Relaxed structures: P-3m1 CaMg2As2(10-11) on C2/c BiVO4(11-1)

3 cells of CaMg2As2(10-11) on 3 of BiVO4(11-1), with [1-10-1] along [3-12]; the film is strained by −2.8% and −4.4% in the plane and +1.9% along its normal. The learned potential PET-MAD placed the film on the substrate, for up to three pairs of terminations. DFT then relaxed up to 6 Å on each side of the interface, with the rest of the substrate held and the rest of the film rigid, and the same atoms of each slab alone.

The interface (36 As, 24 Bi, 18 Ca, 36 Mg, 96 O and 24 V atoms), relaxed in r2SCAN+rVV10:
234
Lattice="7.6757 6.3216 0 -7.6774 6.3216 0 0 0 51.2" pbc="T T F"
O -4.268 4.453 6.516
O 0.85 4.453 6.516
O -1.71 10.774 6.516
Bi -2.593 6.333 6.737
Bi 2.524 6.333 6.737
Bi 7.642 6.333 6.737
O -0.629 2.168 6.919
O -3.189 8.49 6.919
O 1.929 8.49 6.919
O -5.845 7.436 7.374
O -0.727 7.436 7.374
O 4.391 7.436 7.374
V -0.108 3.641 7.585
V -2.668 9.962 7.585
V 2.45 9.962 7.585
O -1.535 4.681 7.872
O 3.582 4.681 7.872
O 1.023 11.002 7.872
O -3.68 6.241 8.587
O 1.437 6.241 8.587
O 6.555 6.241 8.587
V -5.091 7.29 8.873
V 0.026 7.29 8.873
V 5.144 7.29 8.873
O 0.704 3.413 9.129
O -1.855 9.735 9.129
O 3.262 9.734 9.129
O -1.863 2.368 9.643
O -4.423 8.69 9.643
O 0.695 8.689 9.643
O -6.276 6.695 9.905
O -1.158 6.695 9.905
O 3.959 6.695 9.905
Bi -2.598 4.568 9.976
Bi 2.519 4.568 9.976
Bi -0.04 10.89 9.976
Bi -0.018 2.014 11.208
Bi -2.578 8.335 11.208
Bi 2.539 8.335 11.208
O -3.87 6.221 11.346
O 1.248 6.221 11.346
O 6.366 6.221 11.346
O -0.72 4.277 11.559
O 4.397 4.277 11.559
O 1.838 10.598 11.559
O -3.279 3.327 11.979
O 1.839 3.327 11.979
O -0.721 9.649 11.979
V -5.115 5.631 12.357
V 0.003 5.631 12.357
V 5.121 5.631 12.357
O -6.386 6.762 12.636
O -1.268 6.762 12.636
O 3.85 6.762 12.636
O -1.285 1.874 13.238
O -3.845 8.196 13.238
O 1.273 8.196 13.238
V -2.556 3.005 13.518
V 2.562 3.005 13.518
V 0.002 9.327 13.518
O -4.392 5.309 13.896
O 0.726 5.309 13.896
O 5.844 5.309 13.896
O -1.833 4.359 14.316
O 3.285 4.359 14.316
O 0.725 10.681 14.316
O 1.291 2.45 14.542
O -1.269 8.772 14.542
O 3.849 8.772 14.542
Bi 0.003 0.347 14.692
Bi -2.557 6.668 14.692
Bi 2.561 6.668 14.692
Bi 0.002 4.034 15.857
Bi -2.558 10.355 15.857
Bi 2.56 10.355 15.857
O -1.286 1.93 16.007
O -3.845 8.252 16.007
O 1.272 8.252 16.007
O -5.84 6.343 16.233
O -0.722 6.343 16.233
O 4.396 6.343 16.233
O -3.281 5.393 16.653
O 1.837 5.393 16.653
O -0.723 11.714 16.653
V -5.116 7.697 17.032
V 0.001 7.697 17.032
V 5.119 7.697 17.032
O 1.29 2.506 17.311
O -1.27 8.828 17.311
O 3.848 8.828 17.311
O -1.287 3.94 17.913
O 3.831 3.94 17.913
O 1.271 10.261 17.913
V -2.558 5.071 18.192
V 2.56 5.071 18.192
V 0 11.393 18.192
O -4.393 7.375 18.57
O 0.724 7.375 18.57
O 5.842 7.375 18.57
O -6.971 6.401 19.019
O -1.887 6.43 19.022
O 3.246 6.435 18.965
O -3.836 4.468 19.158
O 1.3 4.504 19.23
O -1.255 10.791 19.179
Bi 2.58 8.782 19.321
Bi 0.049 2.438 19.352
Bi -2.514 8.749 19.362
Bi -5.054 6.179 20.535
Bi 5.128 6.168 20.509
O -1.249 3.986 20.61
Bi 0.012 6.091 20.606
O 3.751 4.05 20.754
O 1.857 2.02 20.891
O -0.729 8.377 20.916
O 4.315 8.414 20.872
O 1.401 10.196 20.866
O -0.813 1.082 21.388
O -3.292 7.452 21.504
V -2.54 3.449 21.611
V 2.525 3.405 21.74
O 1.773 7.226 21.708
V 0.001 9.716 21.736
O -3.672 4.675 21.833
O -1.172 10.943 21.805
O 1.076 4.419 22.002
O -6.284 6.062 22.585
O -1.165 6.008 22.732
O 4.239 6.206 22.688
V 0.004 0.749 22.88
V -2.567 7.037 23.025
V 2.707 6.932 23.109
O -1.894 3.162 23.167
O 3.212 3.243 23.256
O 0.424 9.529 23.412
O 0.617 2.155 23.571
Bi -0.09 4.215 23.848
Bi -5.282 4.382 23.764
Bi 5.217 4.488 23.876
O -1.986 8.368 23.903
O -3.754 6.333 24.049
O 2.029 5.765 24.13
O 6.756 6.326 24.114
O 2.982 8.349 24.063
Mg -4.485 7.001 25.774
Ca -0.506 8.639 25.751
Mg 2.621 4.902 25.866
Mg 3.078 8.66 26.02
Ca -0.502 0.602 26.346
As 1.672 11.04 26.418
As 1.619 2.65 26.632
As 5.166 4.727 26.697
As 1.523 6.899 26.975
As -2.392 2.609 27.268
Ca -0.433 4.757 27.338
As -2.374 6.883 27.279
Mg -3.707 4.757 27.922
Mg -3.665 9.003 27.941
Mg 3.989 6.791 28.071
Mg 1.137 11.009 29.242
Mg 1.195 2.561 29.266
Mg 1.152 6.894 29.463
As -0.107 0.481 30.062
As -0.083 4.703 30.173
As -0.127 8.978 30.164
Ca -2.136 2.612 30.349
Ca -2.153 6.855 30.336
Ca 5.581 4.718 30.537
As -4.204 4.723 30.55
As -4.169 8.963 30.584
As 3.538 6.809 30.672
Mg 2.218 4.722 31.413
Mg -5.459 6.829 31.413
Mg 2.217 8.936 31.413
Mg -0.514 0.521 32.728
Mg -0.514 4.735 32.728
Mg -0.515 8.95 32.728
As -1.793 2.63 33.499
As -1.794 6.844 33.499
As -1.794 11.058 33.499
Ca -3.826 4.727 33.759
Ca 3.851 6.834 33.759
Ca -3.826 8.941 33.759
As 1.817 4.72 34.023
As -5.859 6.827 34.023
As 1.817 8.934 34.023
Mg 0.54 2.615 34.796
Mg 0.54 6.829 34.796
Mg 0.539 11.043 34.796
Mg -2.192 2.628 36.111
Mg 5.484 4.735 36.111
Mg -2.192 6.842 36.111
As -3.471 4.737 36.883
As 4.205 6.844 36.883
As -3.472 8.951 36.883
Ca 2.173 4.727 37.142
Ca -5.504 6.834 37.142
Ca 2.172 8.941 37.142
As 0.14 2.612 37.407
As 0.139 6.827 37.407
As 0.139 11.041 37.407
Mg -1.138 4.722 38.18
Mg 6.538 6.829 38.18
Mg -1.139 8.936 38.18
Mg -3.87 4.735 39.495
Mg 3.806 6.842 39.495
Mg -3.87 8.95 39.495
As 2.503 4.733 40.203
As -5.173 6.84 40.203
As 2.503 8.947 40.203
Ca 0.474 2.622 40.505
Ca 0.473 6.836 40.505
Ca 0.473 11.051 40.505
As -1.567 4.73 40.807
As 6.109 6.837 40.807
As -1.568 8.944 40.807
Mg -2.88 2.624 41.575
Mg 4.796 4.731 41.575
Mg -2.88 6.838 41.575
Mg 2.012 4.729 42.79
Mg -5.665 6.836 42.79
Mg 2.012 8.944 42.79
As 0.755 2.621 43.622
As 0.754 6.836 43.622
As 0.754 11.05 43.622
Ca -1.223 4.729 43.854
Ca 6.453 6.836 43.854
Ca -1.224 8.943 43.854
As 4.384 4.73 44.217
As -3.293 6.837 44.217
As 4.383 8.944 44.217
Mg 3.047 2.624 44.729
Mg -4.629 4.731 44.729
Mg 3.047 6.839 44.729

The strained slab of P-3m1 CaMg2As2(10-11) alone (36 As, 18 Ca and 36 Mg atoms), relaxed in r2SCAN+rVV10:
90
Lattice="7.6757 6.3216 0 -7.6774 6.3216 0 0 0 32" pbc="T T F"
Mg 2.956 4.723 6.722
Mg -4.721 6.83 6.721
Mg 2.955 8.938 6.721
As 1.616 2.616 7.215
As 1.616 6.831 7.215
As 1.615 11.045 7.215
Ca -0.441 0.509 7.62
Ca -0.442 4.723 7.619
Ca -0.443 8.938 7.62
As -2.423 2.616 7.803
As 5.253 4.723 7.804
As -2.423 6.83 7.803
Mg -3.684 4.723 8.632
Mg 3.992 6.83 8.632
Mg -3.685 8.937 8.632
Mg 1.217 2.616 9.869
Mg 1.217 6.83 9.869
Mg 1.216 11.044 9.869
As -0.088 0.509 10.648
As -0.088 4.724 10.648
As -0.089 8.938 10.648
Ca -2.132 2.617 10.932
Ca 5.544 4.724 10.931
Ca -2.133 6.831 10.932
As -4.166 4.721 11.223
As 3.51 6.829 11.224
As -4.167 8.936 11.224
Mg 2.212 4.72 11.96
Mg -5.465 6.827 11.96
Mg 2.211 8.934 11.96
Mg -0.52 0.519 13.275
Mg -0.52 4.733 13.275
Mg -0.521 8.947 13.275
As -1.799 2.627 14.046
As -1.8 6.842 14.046
As -1.8 11.056 14.046
Ca -3.832 4.725 14.306
Ca 3.845 6.832 14.306
Ca -3.832 8.939 14.306
As 1.811 4.717 14.57
As -5.866 6.825 14.57
As 1.811 8.932 14.57
Mg 0.534 2.612 15.343
Mg 0.533 6.827 15.343
Mg 0.533 11.041 15.343
Mg -2.198 2.626 16.658
Mg 5.478 4.733 16.658
Mg -2.198 6.84 16.658
As -3.477 4.734 17.43
As 4.199 6.842 17.43
As -3.478 8.949 17.43
Ca 2.167 4.725 17.689
Ca -5.51 6.832 17.689
Ca 2.166 8.939 17.689
As 0.134 2.61 17.954
As 0.133 6.825 17.954
As 0.133 11.039 17.954
Mg -1.144 4.72 18.727
Mg 6.532 6.827 18.727
Mg -1.145 8.934 18.727
Mg -3.876 4.733 20.042
Mg 3.8 6.84 20.042
Mg -3.876 8.947 20.042
As 2.497 4.731 20.75
As -5.18 6.838 20.75
As 2.497 8.945 20.75
Ca 0.468 2.62 21.052
Ca 0.467 6.834 21.052
Ca 0.467 11.049 21.052
As -1.574 4.727 21.354
As 6.103 6.835 21.354
As -1.574 8.942 21.354
Mg -2.886 2.622 22.122
Mg 4.79 4.729 22.122
Mg -2.886 6.836 22.122
Mg 2.006 4.727 23.337
Mg -5.671 6.834 23.337
Mg 2.006 8.941 23.337
As 0.749 2.619 24.169
As 0.748 6.833 24.169
As 0.748 11.048 24.169
Ca -1.23 4.726 24.401
Ca 6.447 6.833 24.401
Ca -1.23 8.941 24.401
As 4.378 4.728 24.764
As -3.299 6.835 24.764
As 4.377 8.942 24.764
Mg 3.041 2.622 25.276
Mg -4.635 4.729 25.276
Mg 3.041 6.836 25.276
